Computed properties of Sc2AsF3 (P321)

The formula and the starting structure were drawn at random, so another structure may well be more stable.

How was it computed?
Structure relaxed by PBE in the program GPAW. Also run on that structure: G0W0@PBEsol (VASP) and LAK (VASP). Relaxed separately: the machine-learned potential SevenNet-0.

Computing times, on virtual CPUs of a shared server
Method | k-points | One run
PBE (GPAW) | 7×7×5 | 72 s on 2 CPUs
LAK (VASP) | 7×7×5 | not given
HSEsol (VASP) | 4×4×3 | not given
G0W0@PBEsol (VASP) | 3×3×2 | not given
SevenNet-0 | n/a | under 1 s on 1 CPU
One run is the wall time to compute the 6-atom cell from scratch, at fixed geometry with those k-points, plus any analysis of its bands, orbitals and charges, which differs between methods.

A machine-learned potential finds that this structure, once disturbed, distorts and gains at least 115 meV per atom. The G0W0@PBEsol k-mesh misses a band edge, which was reached by a step of 0.27 eV along the PBE bands.

Where are the atoms?
data_Sc2AsF3
_symmetry_space_group_name_H-M 'P321'
_symmetry_Int_Tables_number 150
_cell_length_a 4.405
_cell_length_b 4.405
_cell_length_c 5.84
_cell_angle_alpha 90
_cell_angle_beta 90
_cell_angle_gamma 120
loop_
_atom_site_label
_atom_site_fract_x
_atom_site_fract_y
_atom_site_fract_z
F1 0 0.3422 0
Sc1 0.3333 0.6667 0.2382
As1 0 0 0.5

Sc has 3 As at 2.97 and 3 F at 2.01 Å.

What does the calculation predict?
Property | Method and value
Band gap (eV) | PBE gives 1.39, G0W0@PBEsol gives 2.56, LAK gives 1.83
Formation energy (eV/atom) | PBE gives −2.734, SevenNet-0 gives −2.692
Volume per atom (Å³) | PBE gives 16.36, SevenNet-0 gives 16.13
Harmonic-mean electron mass (m_e) | PBE gives 1.060

In PBE the gap is indirect; the valence edge is mainly As p and F p; the conduction edge is mainly Sc d.

What is known of its stability?
At 0 K, SevenNet-0 finds a vibration that is very soft or unstable.